Relaxed structures from a DFT study of AlHCl2 adsorbed on W(110)

They can include metastable forms and reference structures, such as a clean host or a free molecule. Learned potentials proposed many of the starting structures, and made any amorphous part.

A slab (AlCl2HW64), relaxed in rev-vdW-DF2 with the first 32 atoms held:
68
Lattice="10.9878 0 0 -3.6626 10.3594 0 0 0 25" pbc="T T F"
W 0 0 6
W 2.747 0 6
W 5.494 0 6
W 8.241 0 6
W -0.916 2.59 6
W 1.831 2.59 6
W 4.578 2.59 6
W 7.325 2.59 6
W -1.831 5.18 6
W 0.916 5.18 6
W 3.663 5.18 6
W 6.41 5.18 6
W -2.747 7.769 6
W 0 7.769 6
W 2.747 7.769 6
W 5.494 7.769 6
W 0.916 1.295 8.243
W 3.663 1.295 8.243
W 6.41 1.295 8.243
W 9.156 1.295 8.243
W 0 3.885 8.243
W 2.747 3.885 8.243
W 5.494 3.885 8.243
W 8.241 3.885 8.243
W -0.916 6.475 8.243
W 1.831 6.475 8.243
W 4.578 6.475 8.243
W 7.325 6.475 8.243
W -1.831 9.064 8.243
W 0.916 9.064 8.243
W 3.663 9.064 8.243
W 6.41 9.064 8.243
W 5.492 0 10.489
W 8.237 0.005 10.492
W 1.826 2.575 10.469
W 4.578 2.589 10.49
W 7.319 2.594 10.494
W 10.069 2.592 10.493
W 0.914 5.173 10.489
W 3.647 5.182 10.486
W 6.399 5.184 10.495
W 9.153 5.18 10.488
W -2.739 7.769 10.483
W 0.014 7.76 10.496
W 2.757 7.76 10.499
W 5.507 7.779 10.466
W -0.913 10.355 10.486
W 7.324 10.356 10.492
W 0.93 1.307 12.65
W 2.724 3.847 12.644
W -0.941 6.47 12.647
W 0.916 9.082 12.647
W 3.666 9.098 12.639
W 6.419 9.073 12.635
W 3.671 1.296 12.663
W 6.412 1.306 12.664
W 9.16 1.302 12.663
W -0.015 3.877 12.655
W 5.482 3.875 12.677
W 8.228 3.88 12.662
W 4.615 6.506 12.707
W 7.343 6.474 12.653
W -1.824 9.066 12.653
W 1.799 6.466 12.751
H 4.594 6.715 14.524
Al 3.518 5.324 14.827
Cl 1.668 6.667 15.287
Cl 4.09 4.418 16.649

A slab (AlCl2HW64), relaxed in rev-vdW-DF2 with the first 32 atoms held:
68
Lattice="10.9878 0 0 -3.6626 10.3594 0 0 0 25" pbc="T T F"
W 0 0 6
W 2.747 0 6
W 5.494 0 6
W 8.241 0 6
W -0.916 2.59 6
W 1.831 2.59 6
W 4.578 2.59 6
W 7.325 2.59 6
W -1.831 5.18 6
W 0.916 5.18 6
W 3.663 5.18 6
W 6.41 5.18 6
W -2.747 7.769 6
W 0 7.769 6
W 2.747 7.769 6
W 5.494 7.769 6
W 0.916 1.295 8.243
W 3.663 1.295 8.243
W 6.41 1.295 8.243
W 9.156 1.295 8.243
W 0 3.885 8.243
W 2.747 3.885 8.243
W 5.494 3.885 8.243
W 8.241 3.885 8.243
W -0.916 6.475 8.243
W 1.831 6.475 8.243
W 4.578 6.475 8.243
W 7.325 6.475 8.243
W -1.831 9.064 8.243
W 0.916 9.064 8.243
W 3.663 9.064 8.243
W 6.41 9.064 8.243
W 2.75 -0.001 10.479
W 8.248 0.01 10.496
W 10.983 0 10.502
W -0.916 2.596 10.488
W 1.835 2.589 10.493
W 4.585 2.587 10.491
W 7.336 2.598 10.487
W -1.833 5.185 10.489
W 0.913 5.178 10.493
W 3.666 5.173 10.494
W 6.409 5.183 10.485
W -0.006 7.768 10.485
W 2.736 7.754 10.464
W 5.485 7.771 10.495
W 8.229 7.775 10.49
W 1.833 10.35 10.481
W 0.956 1.319 12.632
W 1.824 6.461 12.642
W 0.905 9.071 12.648
W 3.686 1.294 12.661
W 6.417 1.307 12.68
W 9.143 1.324 12.715
W 0.001 3.892 12.655
W 2.75 3.888 12.665
W 5.498 3.881 12.662
W 8.238 3.882 12.656
W -0.92 6.48 12.655
W 4.582 6.452 12.655
W 7.321 6.487 12.656
W 3.634 9.011 12.689
W -1.804 9.075 12.652
W 6.463 9.066 12.697
H 3.947 8.751 14.481
Al 7.464 0.139 14.883
Cl 9.909 0.144 14.903
Cl 6.936 0.366 16.911

A slab (AlCl2HW64), relaxed in rev-vdW-DF2 with the first 32 atoms held:
68
Lattice="10.9878 0 0 -3.6626 10.3594 0 0 0 25" pbc="T T F"
W 0 0 6
W 2.747 0 6
W 5.494 0 6
W 8.241 0 6
W -0.916 2.59 6
W 1.831 2.59 6
W 4.578 2.59 6
W 7.325 2.59 6
W -1.831 5.18 6
W 0.916 5.18 6
W 3.663 5.18 6
W 6.41 5.18 6
W -2.747 7.769 6
W 0 7.769 6
W 2.747 7.769 6
W 5.494 7.769 6
W 0.916 1.295 8.243
W 3.663 1.295 8.243
W 6.41 1.295 8.243
W 9.156 1.295 8.243
W 0 3.885 8.243
W 2.747 3.885 8.243
W 5.494 3.885 8.243
W 8.241 3.885 8.243
W -0.916 6.475 8.243
W 1.831 6.475 8.243
W 4.578 6.475 8.243
W 7.325 6.475 8.243
W -1.831 9.064 8.243
W 0.916 9.064 8.243
W 3.663 9.064 8.243
W 6.41 9.064 8.243
W 5.505 0.004 10.483
W 8.248 0 10.486
W -0.916 2.59 10.497
W 1.835 2.585 10.485
W 4.575 2.593 10.485
W 7.323 2.594 10.491
W 0.918 5.173 10.486
W 3.658 5.186 10.492
W 6.408 5.181 10.486
W 9.152 5.181 10.491
W 0 7.757 10.483
W 2.734 7.779 10.509
W 5.487 7.772 10.491
W 8.236 7.771 10.485
W -3.657 10.358 10.485
W -0.907 10.353 10.49
W 6.409 1.326 12.635
W 9.165 1.307 12.646
W -0.009 3.873 12.646
W -0.945 6.464 12.635
W 4.585 6.47 12.642
W 0.92 1.292 12.658
W 3.657 1.311 12.66
W 2.751 3.852 12.65
W 5.49 3.893 12.657
W 8.237 3.887 12.666
W 1.816 6.41 12.704
W 7.316 6.475 12.658
W -1.848 9.065 12.66
W 0.871 9.096 12.706
W 3.718 9.101 12.703
W 6.442 9.071 12.651
H 0.688 9.222 14.577
Al 2.125 8.211 14.774
Cl 1.715 6.228 15.549
Cl 3.853 9.253 15.561

A slab (AlCl2HW64), relaxed in rev-vdW-DF2 with the first 32 atoms held:
68
Lattice="10.9878 0 0 -3.6626 10.3594 0 0 0 25" pbc="T T F"
W 0 0 6
W 2.747 0 6
W 5.494 0 6
W 8.241 0 6
W -0.916 2.59 6
W 1.831 2.59 6
W 4.578 2.59 6
W 7.325 2.59 6
W -1.831 5.18 6
W 0.916 5.18 6
W 3.663 5.18 6
W 6.41 5.18 6
W -2.747 7.769 6
W 0 7.769 6
W 2.747 7.769 6
W 5.494 7.769 6
W 0.916 1.295 8.243
W 3.663 1.295 8.243
W 6.41 1.295 8.243
W 9.156 1.295 8.243
W 0 3.885 8.243
W 2.747 3.885 8.243
W 5.494 3.885 8.243
W 8.241 3.885 8.243
W -0.916 6.475 8.243
W 1.831 6.475 8.243
W 4.578 6.475 8.243
W 7.325 6.475 8.243
W -1.831 9.064 8.243
W 0.916 9.064 8.243
W 3.663 9.064 8.243
W 6.41 9.064 8.243
W 2.751 0.005 10.493
W 8.239 0.003 10.487
W 10.986 0.002 10.492
W 1.826 2.589 10.491
W 4.578 2.584 10.486
W 7.313 2.601 10.496
W 10.067 2.59 10.491
W -1.832 5.181 10.491
W 0.912 5.182 10.489
W 3.67 5.166 10.488
W 6.395 5.183 10.494
W -2.729 7.78 10.468
W 0.006 7.767 10.488
W 2.757 7.761 10.494
W 5.506 7.78 10.474
W 1.834 10.355 10.484
W 3.65 1.276 12.641
W 6.41 1.269 12.644
W 2.723 3.871 12.632
W 7.357 6.495 12.642
W -1.838 9.048 12.649
W 0.909 1.289 12.664
W 9.153 1.299 12.658
W 5.476 3.849 12.746
W -0.007 3.881 12.657
W 8.252 3.901 12.658
W -0.914 6.471 12.669
W 1.818 6.473 12.659
W 4.565 6.498 12.726
W 0.914 9.055 12.656
W 3.656 9.078 12.655
W 6.405 9.073 12.655
H 4.284 6.519 14.536
Al 5.972 5.975 14.928
Cl 5.546 3.753 15.291
Cl 6.511 6.813 16.792

A slab (AlCl2HW64), relaxed in rev-vdW-DF2 with the first 32 atoms held:
68
Lattice="10.9878 0 0 -3.6626 10.3594 0 0 0 25" pbc="T T F"
W 0 0 6
W 2.747 0 6
W 5.494 0 6
W 8.241 0 6
W -0.916 2.59 6
W 1.831 2.59 6
W 4.578 2.59 6
W 7.325 2.59 6
W -1.831 5.18 6
W 0.916 5.18 6
W 3.663 5.18 6
W 6.41 5.18 6
W -2.747 7.769 6
W 0 7.769 6
W 2.747 7.769 6
W 5.494 7.769 6
W 0.916 1.295 8.243
W 3.663 1.295 8.243
W 6.41 1.295 8.243
W 9.156 1.295 8.243
W 0 3.885 8.243
W 2.747 3.885 8.243
W 5.494 3.885 8.243
W 8.241 3.885 8.243
W -0.916 6.475 8.243
W 1.831 6.475 8.243
W 4.578 6.475 8.243
W 7.325 6.475 8.243
W -1.831 9.064 8.243
W 0.916 9.064 8.243
W 3.663 9.064 8.243
W 6.41 9.064 8.243
W 0.001 0.003 10.495
W 5.493 0 10.484
W 8.237 0.002 10.492
W -0.917 2.593 10.493
W 1.831 2.587 10.488
W 4.577 2.592 10.489
W 7.324 2.59 10.486
W 0.92 5.174 10.496
W 3.646 5.179 10.494
W 6.401 5.184 10.495
W 9.154 5.18 10.486
W -2.742 7.768 10.486
W 0.004 7.766 10.484
W 2.756 7.764 10.497
W 5.504 7.777 10.472
W -0.914 10.357 10.487
W 3.667 1.272 12.641
W -0.022 3.873 12.649
W 5.517 3.871 12.639
W -0.94 6.471 12.648
W 0.913 9.08 12.644
W 3.665 9.092 12.64
W 6.414 9.071 12.646
W 0.911 1.285 12.651
W 6.411 1.302 12.66
W 9.156 1.297 12.664
W 2.732 3.846 12.708
W 8.238 3.881 12.66
W 1.79 6.495 12.694
W 4.625 6.492 12.719
W 7.348 6.477 12.657
W -1.83 9.058 12.656
H 4.797 6.493 14.615
Al 3.296 5.625 14.765
Cl 3.147 3.587 15.512
Cl 1.629 6.838 15.509
